Relaxed structures from a DFT study of interstitial H in amorphous In-Ga-Zn oxide (In:Ga:Zn = 1:1:2)

They can include metastable forms and reference structures, such as a clean host or a free molecule. Learned potentials proposed many of the starting structures, and made any amorphous part.

A periodic cell (Ga18HIn18O90Zn36, charge +1), relaxed in HSE06:
163
Lattice="12.8336 0 0 0 12.8336 0 0 0 12.8336" pbc="T T T"
O 7.811 9.366 0.049
O 2.215 12.579 0.045
O 3.042 7.194 0.075
Zn 4.89 7.913 0.063
Zn 5.713 12.379 0.099
O 11.447 5.4 0.195
O 8.087 5.913 0.206
Zn 11.805 1.662 0.534
O 7.604 12.694 0.659
Zn 8.089 7.642 1.04
Ga 8.281 1.637 1.124
O 3.627 2.122 1.127
O 12.441 12.703 1.104
O 0.648 7.125 1.24
O 10.096 7.878 1.217
O 1.629 10.017 1.33
Zn 3.092 11.188 1.307
Ga 2.16 1.05 1.403
O 10.107 1.411 1.406
O 0.813 2.351 1.418
O 9.928 10.694 1.391
Zn 7.921 10.818 1.404
Ga 2.233 6.215 1.472
O 5.538 4.629 1.552
O 4.887 11.532 1.611
In 11.595 6.593 1.919
O 5.439 7.778 1.88
Zn 4.109 3.541 2.306
In 10.78 12.413 2.256
Zn 10.36 9.224 2.605
O 2.491 4.804 2.707
O 7.769 2.066 2.812
Zn 1.091 8.808 2.839
O 2.495 0.046 2.938
Zn 0.882 3.522 2.905
In 6.305 6.011 2.851
O 7.941 7.219 2.932
O 2.641 7.499 3.019
O 7.113 10.6 3.138
O 12.009 8.421 3.209
O 11.931 4.954 3.32
Ga 4.374 8.17 3.292
Ga 5.388 11.166 3.346
H 11.108 4.382 3.441
Zn 1.033 11.893 3.651
O 9.292 12.502 3.695
Zn 6.522 2.902 3.931
O 12.107 12.497 3.892
O 4.221 9.851 3.98
O 4.626 2.777 4.076
Zn 3.749 0.879 4.262
In 9.212 1.671 4.35
O 9.923 3.611 4.304
O 9.397 9.438 4.304
Ga 8.454 11.023 4.325
O 4.883 6.659 4.365
O 1.088 10.114 4.399
O 7.095 4.8 4.453
In 2.894 5.908 4.552
Ga 8.493 7.832 4.551
O 5.335 12.545 4.569
O 0.661 3.292 4.772
Zn 11.982 9.519 4.853
Ga 8.941 4.917 5.031
O 9.781 6.566 4.977
Ga 12.571 4.801 5.191
O 0.958 6.214 5.232
Zn 2.757 9.969 5.399
O 7.359 1.687 5.595
Ga 11.676 12.654 5.669
O 7.19 7.727 5.818
Ga 6.557 0.037 5.939
O 3.03 1.471 5.937
O 10.407 1.094 5.996
O 7.8 11.496 5.965
O 11.128 10.915 6.081
Zn 1.21 2.097 6.201
In 4.252 3.031 6.264
O 3.542 4.999 6.266
In 6.239 5.861 6.287
O 2.729 8.159 6.342
O 12.132 8.252 6.365
O 0.398 0.326 6.536
Ga 0.974 7.496 6.563
O 11.631 4.979 6.72
Zn 10.754 6.781 6.652
O 2.901 11.451 6.677
O 8.329 4.922 6.79
Zn 7.699 2.951 7.036
O 5.971 3.848 7.09
Zn 7.02 9.162 7.11
Zn 9.382 11.27 7.187
O 5.161 9.683 7.28
Ga 4.119 8.185 7.643
Zn 11.894 9.859 7.551
Ga 4.424 11.337 7.642
O 5.724 12.662 7.579
Ga 1.448 12.134 7.664
O 1.328 3.347 7.79
O 8.73 9.581 7.778
Zn 10.398 1.53 7.897
O 5.385 6.889 7.939
Zn 2.724 4.713 8.008
O 0.699 10.589 8.207
Zn 12.46 4.089 8.267
O 0.757 6.903 8.27
O 10.221 12.439 8.439
O 8.956 2.793 8.486
O 3.895 3.03 8.456
O 10.024 6.76 8.487
In 8.994 4.958 8.805
O 11.746 2.339 9.035
Zn 2.288 2.261 9.148
O 1.692 0.369 9.212
O 3.239 8.473 9.247
In 5.636 3.616 9.299
O 11.468 9.146 9.304
In 9.286 8.713 9.521
O 4.101 11.566 9.459
Ga 1.994 7.189 9.579
O 6.656 1.841 9.726
O 7.076 5.052 9.69
O 2.932 5.627 9.689
In 11.8 7.086 9.698
Zn 6.201 6.83 9.844
In 5.784 12.827 9.787
Zn 0.196 10.264 10.038
Zn 12.808 1.07 10.084
O 12.309 5.077 10.058
O 7.243 8.479 10.051
Ga 10.496 12.1 10.187
Zn 3.595 9.965 10.499
In 8.482 2.363 10.605
Zn 11.342 3.475 10.678
O 12.268 12.098 10.732
O 9.573 4.226 10.755
Zn 2.808 0.08 10.934
O 0.782 7.324 10.975
O 9.59 10.641 10.957
O 6.793 11.473 11.021
O 9.554 0.645 11.061
O 2.46 2.135 11.098
O 10.152 7.561 11.131
O 1.787 10.219 11.245
O 4.983 3.813 11.408
Ga 6.707 9.637 11.364
O 4.714 0.431 11.572
In 3.612 5.445 11.615
O 12.452 2.301 11.701
O 5.449 6.447 11.657
O 4.938 9.502 11.822
Zn 8.434 12.107 11.814
Zn 0.178 5.601 11.942
Zn 4.196 2.214 12.116
Zn 9.765 5.77 12.12
Zn 1.319 3.022 12.374
O 12.282 9.616 12.359
In 6.612 4.639 12.534
In 10.269 9.273 12.456
O 7.689 2.72 12.565
In 1.309 8.572 12.595
In 0.423 11.421 12.636
O 1.885 4.859 12.691

A periodic cell (Ga18HIn18O90Zn36, charge +1), relaxed in r2SCAN:
163
Lattice="12.8336 0 0 0 12.8336 0 0 0 12.8336" pbc="T T T"
O 2.198 12.628 0.046
O 3.052 7.218 0.076
Zn 4.895 7.936 0.059
O 7.813 9.385 0.055
Zn 5.708 12.371 0.073
O 11.44 5.395 0.224
O 8.081 5.931 0.245
Zn 11.806 1.736 0.59
O 7.601 12.728 0.686
Ga 8.293 1.664 1.134
O 3.575 2.138 1.147
Zn 8.066 7.676 1.06
O 12.486 12.769 1.145
O 0.645 7.161 1.235
O 10.082 7.897 1.226
O 1.608 10.069 1.345
Zn 3.074 11.247 1.327
Ga 2.072 1.092 1.421
O 9.927 10.717 1.377
Zn 7.919 10.845 1.407
O 10.117 1.441 1.453
O 0.771 2.446 1.466
O 5.495 4.638 1.513
Ga 2.228 6.233 1.482
O 4.885 11.553 1.601
In 11.589 6.614 1.944
O 5.486 7.817 1.861
Zn 4.072 3.567 2.306
In 10.799 12.419 2.265
Zn 10.356 9.256 2.606
O 2.49 4.82 2.743
O 7.834 2.166 2.835
In 6.307 6.005 2.808
Zn 1.098 8.825 2.846
O 2.478 0.035 2.918
O 7.956 7.206 2.944
Zn 0.842 3.649 2.986
O 2.669 7.544 2.974
O 7.103 10.597 3.136
O 12.006 8.469 3.211
Ga 4.4 8.204 3.268
Ga 5.381 11.189 3.339
O 12.265 5.249 3.49
Zn 1.048 11.862 3.654
O 9.273 12.49 3.685
Zn 6.484 2.874 3.922
O 12.103 12.402 3.919
O 4.224 9.873 3.989
O 4.606 2.776 4.069
H 0.056 5.832 4.113
Zn 3.715 0.891 4.224
O 4.9 6.68 4.346
O 9.395 9.44 4.317
Ga 8.437 11.015 4.34
In 9.188 1.632 4.382
O 7.062 4.774 4.432
O 1.094 10.098 4.43
O 9.946 3.628 4.54
In 2.895 5.982 4.581
Ga 8.476 7.844 4.568
O 5.324 12.585 4.551
O 0.223 2.967 4.69
Zn 11.964 9.539 4.861
Ga 11.687 4.109 5.046
O 9.772 6.561 4.971
Ga 8.825 4.983 5.076
O 0.966 6.26 5.154
Zn 2.764 9.961 5.419
O 7.354 1.702 5.599
Ga 11.686 12.636 5.692
O 7.158 7.711 5.82
Ga 6.537 0.05 5.939
O 2.933 1.507 5.864
O 10.456 1.138 5.987
O 7.793 11.521 5.976
O 11.107 10.909 6.113
Zn 1.121 2.104 6.18
In 4.224 3 6.278
O 3.646 5.045 6.281
In 6.104 5.855 6.272
O 2.744 8.154 6.349
O 12.111 8.249 6.365
Ga 0.958 7.463 6.511
O 0.37 0.316 6.6
Zn 10.817 6.736 6.616
O 11.504 4.857 6.705
O 2.894 11.469 6.674
O 8.236 4.962 6.824
Zn 7.685 2.953 7.069
O 5.951 3.812 7.105
Zn 6.997 9.122 7.134
Zn 9.37 11.262 7.204
O 5.157 9.693 7.283
Zn 11.901 9.845 7.56
Ga 4.417 11.347 7.643
O 5.69 12.705 7.57
O 1.325 3.365 7.745
Ga 4.103 8.205 7.669
Ga 1.445 12.123 7.698
O 8.712 9.57 7.757
Zn 10.42 1.543 7.906
Zn 2.72 4.729 7.982
O 5.382 6.914 7.973
Zn 12.46 4.109 8.238
O 0.75 6.877 8.24
O 0.709 10.564 8.236
O 10.193 12.464 8.435
O 8.983 2.811 8.476
O 3.86 3.004 8.459
O 10.045 6.773 8.454
In 8.999 4.984 8.805
O 11.769 2.343 9.044
O 1.697 0.373 9.237
Zn 2.227 2.294 9.158
In 5.604 3.627 9.305
O 3.223 8.492 9.272
O 11.457 9.157 9.316
In 9.282 8.712 9.511
O 4.103 11.57 9.461
Ga 1.981 7.188 9.56
O 6.668 1.86 9.71
O 2.934 5.626 9.669
In 11.802 7.085 9.692
In 5.767 0.024 9.792
O 7.077 5.045 9.751
Zn 6.197 6.84 9.845
O 7.228 8.499 10.047
Zn 12.814 1.081 10.115
O 12.329 5.071 10.054
Zn 0.179 10.258 10.069
Ga 10.488 12.117 10.185
Zn 3.586 9.989 10.513
In 8.493 2.386 10.607
Zn 11.347 3.484 10.682
O 12.259 12.112 10.736
O 9.587 4.255 10.768
Zn 2.787 0.107 10.948
O 9.564 10.659 10.946
O 0.781 7.332 10.973
O 9.565 0.663 11.085
O 2.425 2.181 11.104
O 10.141 7.547 11.135
O 6.772 11.51 11.072
O 1.79 10.255 11.255
O 4.955 3.815 11.407
Ga 6.702 9.656 11.37
O 4.689 0.463 11.578
In 3.598 5.467 11.618
O 12.44 2.311 11.726
O 5.45 6.473 11.652
O 4.93 9.532 11.832
Zn 8.437 12.133 11.837
Zn 0.162 5.619 11.956
Zn 4.155 2.236 12.146
Zn 9.757 5.783 12.145
O 12.276 9.636 12.327
Zn 1.298 3.061 12.401
In 10.255 9.282 12.448
In 6.612 4.665 12.49
O 7.695 2.738 12.573
In 1.322 8.598 12.597
In 0.412 11.452 12.65
O 1.872 4.891 12.718

A periodic cell (Ga18HIn18O90Zn36, charge +1), relaxed in HSE06:
163
Lattice="12.8336 0 0 0 12.8336 0 0 0 12.8336" pbc="T T T"
O 3.042 7.214 0.062
Zn 4.886 7.927 0.057
O 7.814 9.383 0.06
Zn 5.711 12.393 0.099
O 2.189 12.632 0.052
O 11.443 5.407 0.228
O 8.079 5.924 0.216
Zn 11.824 1.719 0.585
O 7.604 12.73 0.686
Zn 8.086 7.656 1.049
Ga 8.301 1.665 1.139
O 3.59 2.144 1.141
O 12.469 12.747 1.141
O 0.646 7.159 1.215
O 10.095 7.899 1.222
O 1.612 10.062 1.33
Zn 3.068 11.256 1.324
Ga 2.098 1.098 1.422
O 10.12 1.43 1.429
O 9.931 10.717 1.385
Zn 7.923 10.839 1.412
O 0.789 2.434 1.459
Ga 2.228 6.242 1.472
O 5.531 4.63 1.553
O 4.879 11.557 1.613
In 11.602 6.625 1.931
O 5.463 7.803 1.867
Zn 4.08 3.568 2.309
In 10.788 12.424 2.26
Zn 10.354 9.251 2.61
O 2.492 4.827 2.729
O 7.852 2.161 2.843
In 6.296 6.024 2.834
Zn 1.102 8.839 2.841
O 2.475 0.051 2.925
O 7.945 7.209 2.94
Zn 0.842 3.649 2.973
O 2.663 7.541 2.966
O 7.101 10.614 3.14
O 12.012 8.474 3.201
Ga 4.386 8.202 3.27
Ga 5.379 11.187 3.346
O 12.258 5.262 3.482
Zn 1.031 11.888 3.653
O 9.274 12.497 3.684
Zn 6.501 2.891 3.919
O 12.081 12.401 3.915
O 4.227 9.869 3.989
O 4.621 2.779 4.07
H 0.046 5.833 4.097
Zn 3.73 0.895 4.236
O 4.883 6.682 4.348
O 9.377 9.44 4.308
Ga 8.438 11.022 4.336
In 9.182 1.623 4.4
O 7.066 4.79 4.44
O 1.105 10.117 4.419
O 9.944 3.622 4.545
In 2.89 5.975 4.568
Ga 8.472 7.842 4.561
O 5.326 12.573 4.566
O 0.225 2.979 4.679
Zn 11.995 9.533 4.864
Ga 11.685 4.109 5.032
O 9.759 6.562 4.978
Ga 8.829 4.981 5.076
O 0.976 6.271 5.139
Zn 2.763 9.971 5.426
O 7.355 1.692 5.606
Ga 11.679 12.63 5.691
O 7.158 7.702 5.814
O 2.947 1.534 5.863
Ga 6.539 0.042 5.95
O 10.451 1.129 5.99
O 7.806 11.531 5.97
O 11.112 10.903 6.116
Zn 1.124 2.107 6.17
In 4.22 3.029 6.267
O 3.614 5.042 6.269
In 6.128 5.859 6.29
O 2.735 8.169 6.364
O 12.124 8.243 6.364
Ga 0.966 7.45 6.51
O 0.379 0.307 6.573
Zn 10.819 6.728 6.618
O 11.517 4.856 6.688
O 2.895 11.47 6.697
O 8.243 4.953 6.823
Zn 7.671 2.958 7.064
O 5.942 3.827 7.093
Zn 6.988 9.097 7.147
Zn 9.368 11.246 7.207
O 5.152 9.697 7.3
Zn 11.915 9.834 7.56
O 5.704 12.69 7.585
O 1.326 3.359 7.75
Ga 4.098 8.21 7.67
Ga 4.418 11.349 7.661
Ga 1.438 12.13 7.698
O 8.694 9.566 7.783
Zn 10.396 1.53 7.918
Zn 2.712 4.73 7.984
O 5.388 6.93 7.962
Zn 12.461 4.103 8.231
O 0.75 6.873 8.237
O 0.694 10.587 8.25
O 10.187 12.45 8.444
O 8.957 2.805 8.484
O 3.873 3.03 8.454
O 10.043 6.751 8.464
In 8.99 4.971 8.804
O 11.759 2.342 9.036
Zn 2.254 2.283 9.143
O 1.688 0.381 9.232
In 5.61 3.621 9.308
O 3.216 8.485 9.27
O 11.451 9.143 9.311
In 9.286 8.704 9.516
O 4.106 11.578 9.475
Ga 1.971 7.19 9.559
O 6.653 1.856 9.729
O 7.067 5.045 9.708
O 2.927 5.636 9.673
In 11.794 7.083 9.691
In 5.774 0.013 9.806
Zn 6.205 6.836 9.858
Zn 12.804 1.083 10.114
O 12.32 5.081 10.053
O 7.245 8.487 10.066
Zn 0.166 10.267 10.078
Ga 10.48 12.116 10.192
Zn 3.586 9.981 10.514
In 8.475 2.386 10.614
Zn 11.348 3.485 10.666
O 12.247 12.117 10.748
O 9.577 4.239 10.756
Zn 2.791 0.113 10.952
O 0.771 7.344 10.964
O 9.575 10.657 10.962
O 9.54 0.665 11.066
O 2.437 2.174 11.098
O 10.147 7.557 11.134
O 6.78 11.502 11.061
O 1.788 10.253 11.263
O 4.966 3.825 11.413
Ga 6.712 9.654 11.374
O 4.7 0.46 11.583
In 3.598 5.466 11.605
O 12.441 2.32 11.721
O 5.445 6.453 11.661
O 4.942 9.514 11.819
Zn 8.433 12.13 11.838
Zn 0.166 5.631 11.955
Zn 4.163 2.236 12.135
Zn 9.762 5.772 12.136
O 12.277 9.645 12.325
Zn 1.306 3.056 12.39
In 6.601 4.656 12.529
In 10.265 9.283 12.451
O 7.693 2.74 12.583
In 1.315 8.601 12.589
O 1.879 4.891 12.699
In 0.414 11.449 12.655

A periodic cell (Ga18HIn18O90Zn36, charge +1), relaxed in r2SCAN:
163
Lattice="12.8336 0 0 0 12.8336 0 0 0 12.8336" pbc="T T T"
O 3.023 7.242 0.048
O 7.817 9.33 0.035
O 11.471 5.306 0.141
Zn 5.714 12.39 0.084
Zn 4.829 8.01 0.162
Zn 11.863 1.638 0.492
O 7.612 12.676 0.658
Zn 8.172 7.585 0.946
Ga 8.35 1.588 1.1
O 3.672 2.112 1.078
O 0.596 7.104 1.121
O 10.147 7.812 1.148
O 12.513 12.684 1.163
Ga 2.166 1.085 1.342
O 10.162 1.363 1.333
O 0.818 2.382 1.344
O 1.606 10.043 1.31
O 9.931 10.665 1.334
Zn 3.065 11.22 1.294
Ga 2.189 6.234 1.431
Zn 7.919 10.783 1.379
O 4.879 11.501 1.553
O 5.739 4.409 1.809
In 11.604 6.476 1.938
O 5.333 7.856 1.977
In 10.767 12.388 2.233
Zn 4.012 3.506 2.311
Zn 10.41 9.191 2.516
O 2.526 4.796 2.618
O 7.884 2.174 2.765
Zn 0.694 3.603 2.806
O 7.978 7.151 2.792
Zn 1.051 8.83 2.81
O 2.494 0.053 2.868
In 6.21 6.135 2.871
O 2.519 7.474 3.01
O 7.059 10.499 3.083
O 12.127 4.962 3.239
O 12.011 8.394 3.19
Ga 5.342 11.106 3.292
Ga 4.201 8.184 3.363
Zn 0.951 11.947 3.475
Zn 6.481 3.096 3.591
O 9.173 12.43 3.588
O 12.063 12.587 3.87
O 4.647 2.742 4.033
O 4.091 9.89 3.955
Zn 3.727 0.867 4.223
O 9.423 9.406 4.218
O 0.996 10.2 4.32
Ga 8.402 10.937 4.266
In 9.019 1.512 4.436
O 7.037 4.886 4.415
O 4.771 6.675 4.391
Ga 8.478 7.819 4.433
In 2.846 5.74 4.52
O 5.241 12.447 4.54
O 0.764 3.342 4.732
Zn 11.925 9.518 4.8
O 9.792 6.552 4.857
Ga 12.542 4.827 5.064
Ga 8.812 5.023 5.173
O 9.309 3.332 5.348
O 1.003 6.187 5.285
Zn 2.638 10.109 5.335
O 7.196 1.523 5.584
O 7.064 7.869 5.585
Ga 11.696 12.635 5.659
O 3.08 1.452 5.936
O 7.697 11.332 5.922
Ga 6.451 12.747 5.916
O 10.26 0.856 6.021
O 11.121 10.895 6.039
Zn 1.279 2.156 6.149
O 3.73 4.951 6.226
In 6.114 5.878 6.168
In 4.436 2.926 6.255
O 2.665 8.295 6.274
O 12.111 8.258 6.32
O 0.38 0.406 6.518
Ga 0.962 7.527 6.523
O 11.621 4.992 6.632
Zn 10.747 6.788 6.573
O 2.868 11.501 6.666
Zn 7.853 2.915 6.806
Zn 7.051 9.368 6.817
O 8.149 5.479 6.853
O 6.128 3.814 7.076
Zn 9.398 11.323 7.141
O 5.164 9.757 7.263
Zn 11.889 9.866 7.511
Ga 3.991 8.382 7.566
Ga 1.415 12.193 7.638
O 5.694 12.655 7.596
O 8.691 9.643 7.744
Ga 4.362 11.38 7.668
Zn 10.398 1.564 7.828
O 1.394 3.401 7.758
O 5.154 6.916 7.756
Zn 2.848 4.706 7.956
Zn 12.49 4.122 8.167
O 0.796 6.934 8.236
O 0.681 10.63 8.165
O 8.968 2.876 8.39
O 3.979 3.017 8.443
O 10.093 6.806 8.43
O 10.216 12.466 8.43
H 5.731 7.04 8.524
In 8.968 5.026 8.714
O 11.766 2.36 8.943
Zn 2.32 2.307 9.116
O 1.702 0.411 9.174
O 3.218 8.541 9.221
In 5.735 3.657 9.265
O 11.486 9.177 9.271
In 9.316 8.726 9.435
Ga 2.038 7.183 9.549
O 4.066 11.604 9.491
O 3.039 5.655 9.643
In 11.852 7.094 9.631
O 6.711 1.859 9.745
O 7.091 5.167 9.703
In 5.805 0.024 9.775
Zn 12.816 1.088 10.004
O 12.377 5.075 9.997
Zn 0.206 10.277 10.002
O 7.314 8.389 10.145
Ga 10.509 12.106 10.167
In 8.562 2.385 10.537
Zn 3.597 9.987 10.516
Zn 11.395 3.492 10.604
O 9.622 4.247 10.663
O 12.287 12.124 10.696
Zn 2.825 0.077 10.879
Zn 7.023 6.67 10.93
O 0.812 7.327 10.931
O 9.584 10.649 10.926
O 6.802 11.473 11.007
O 9.58 0.652 11.067
O 2.485 2.158 11.054
O 10.179 7.55 11.069
O 1.792 10.251 11.212
O 5.048 3.816 11.405
Ga 6.723 9.65 11.35
O 4.735 0.447 11.559
O 12.465 2.276 11.633
In 3.666 5.464 11.6
O 4.952 9.48 11.793
Zn 8.447 12.114 11.798
Zn 0.202 5.624 11.916
Zn 9.885 5.746 12.011
Zn 4.201 2.23 12.056
O 5.483 6.355 12.097
Zn 1.313 3.054 12.296
O 12.285 9.643 12.28
In 10.283 9.256 12.397
O 7.78 2.697 12.56
O 1.917 4.867 12.642
O 8.051 6.011 12.609
In 1.298 8.591 12.559
In 0.432 11.453 12.588
In 6.622 4.457 12.734
O 2.231 12.607 12.819

A periodic cell (Ga18HIn18O90Zn36, charge +1), relaxed in HSE06:
163
Lattice="12.8336 0 0 0 12.8336 0 0 0 12.8336" pbc="T T T"
O 3.015 7.239 0.033
O 7.818 9.34 0.039
O 11.467 5.323 0.141
Zn 4.822 8.001 0.15
Zn 5.701 12.458 0.16
Zn 11.869 1.632 0.48
O 7.609 12.682 0.651
Zn 8.184 7.584 0.937
Ga 8.355 1.594 1.1
O 3.678 2.117 1.073
O 0.603 7.1 1.107
O 10.155 7.817 1.147
O 12.494 12.678 1.143
Ga 2.175 1.093 1.344
O 10.161 1.357 1.32
O 0.828 2.381 1.336
O 1.616 10.035 1.298
O 9.938 10.671 1.344
Zn 3.056 11.237 1.3
Ga 2.197 6.243 1.422
Zn 7.927 10.785 1.386
O 4.867 11.521 1.59
O 5.757 4.424 1.815
In 11.617 6.49 1.922
O 5.317 7.845 1.971
In 10.764 12.396 2.228
Zn 4.019 3.511 2.308
Zn 10.404 9.189 2.523
O 2.537 4.811 2.608
O 7.884 2.15 2.769
Zn 0.675 3.606 2.794
O 7.962 7.172 2.79
Zn 1.059 8.848 2.808
O 2.489 0.072 2.873
In 6.209 6.152 2.871
O 2.523 7.478 3.004
O 7.061 10.52 3.089
O 12.128 4.988 3.228
O 12.019 8.413 3.18
Ga 5.345 11.105 3.315
Ga 4.201 8.182 3.361
Zn 0.957 11.965 3.504
Zn 6.499 3.134 3.555
O 9.184 12.428 3.596
O 12.05 12.555 3.864
O 4.673 2.746 4.02
O 4.108 9.878 3.971
Zn 3.756 0.873 4.224
O 9.409 9.405 4.215
O 1.02 10.208 4.326
Ga 8.405 10.941 4.272
O 7.049 4.912 4.404
O 4.772 6.674 4.385
Ga 8.475 7.819 4.431
In 9.002 1.494 4.452
In 2.848 5.752 4.503
O 5.248 12.437 4.568
O 0.728 3.328 4.714
Zn 11.956 9.518 4.807
O 9.782 6.556 4.861
Ga 12.548 4.831 5.049
Ga 8.824 5.021 5.159
O 9.291 3.326 5.314
O 1.015 6.183 5.278
Zn 2.653 10.105 5.355
O 7.217 1.491 5.622
O 7.076 7.859 5.599
Ga 11.69 12.631 5.654
O 3.092 1.479 5.922
O 7.702 11.32 5.929
Ga 6.456 12.73 5.947
O 10.277 0.871 6.015
O 11.126 10.891 6.048
Zn 1.281 2.158 6.134
In 4.426 2.957 6.231
O 3.683 4.937 6.199
In 6.151 5.887 6.162
O 2.659 8.297 6.297
O 12.125 8.25 6.319
O 0.394 0.388 6.485
Ga 0.967 7.51 6.526
O 11.633 4.994 6.615
Zn 10.748 6.78 6.58
O 2.875 11.497 6.694
Zn 7.846 2.937 6.792
O 8.164 5.447 6.844
Zn 7.049 9.355 6.843
O 6.112 3.832 7.053
Zn 9.402 11.301 7.157
O 5.158 9.75 7.295
Zn 11.906 9.852 7.512
Ga 3.989 8.374 7.579
Ga 1.409 12.196 7.636
O 5.704 12.628 7.626
O 5.139 6.9 7.721
Ga 4.361 11.373 7.7
Zn 10.373 1.559 7.834
O 1.39 3.391 7.759
O 8.691 9.628 7.767
Zn 2.837 4.705 7.948
Zn 12.49 4.117 8.159
O 0.794 6.931 8.24
O 0.673 10.646 8.177
O 8.942 2.882 8.397
O 3.988 3.038 8.43
O 10.086 6.789 8.443
O 10.203 12.463 8.441
H 5.647 6.91 8.539
In 8.949 5.024 8.719
O 11.75 2.363 8.938
Zn 2.344 2.291 9.095
O 1.689 0.419 9.165
O 3.221 8.526 9.232
In 5.74 3.646 9.252
O 11.485 9.163 9.27
In 9.322 8.72 9.449
O 4.059 11.616 9.517
O 3.04 5.664 9.641
In 11.844 7.092 9.633
Ga 2.028 7.181 9.554
O 7.056 5.19 9.656
In 5.816 0.012 9.793
O 6.697 1.859 9.759
Zn 12.807 1.094 10.002
O 12.362 5.085 9.995
Zn 0.197 10.287 10.008
O 7.34 8.384 10.169
Ga 10.503 12.113 10.175
In 8.545 2.384 10.54
Zn 3.599 9.978 10.525
Zn 11.385 3.499 10.587
O 9.598 4.239 10.658
O 12.278 12.13 10.706
Zn 2.833 0.079 10.879
Zn 7.008 6.663 10.924
O 0.802 7.337 10.927
O 9.606 10.651 10.944
O 6.842 11.453 10.938
O 2.496 2.146 11.044
O 9.559 0.658 11.055
O 10.189 7.56 11.076
O 1.789 10.247 11.221
Ga 6.735 9.655 11.349
O 5.056 3.822 11.403
O 4.76 0.443 11.576
O 12.461 2.293 11.627
In 3.665 5.458 11.586
O 4.97 9.476 11.79
Zn 8.437 12.11 11.789
Zn 0.203 5.634 11.917
Zn 4.204 2.231 12.044
Zn 9.879 5.745 12.007
O 5.471 6.341 12.094
Zn 1.32 3.046 12.282
O 12.29 9.651 12.294
In 10.296 9.261 12.403
O 7.774 2.706 12.567
O 1.925 4.865 12.62
O 8.039 6.004 12.604
In 1.292 8.593 12.555
In 0.434 11.451 12.592
In 6.615 4.459 12.738
O 2.225 12.612 12.825
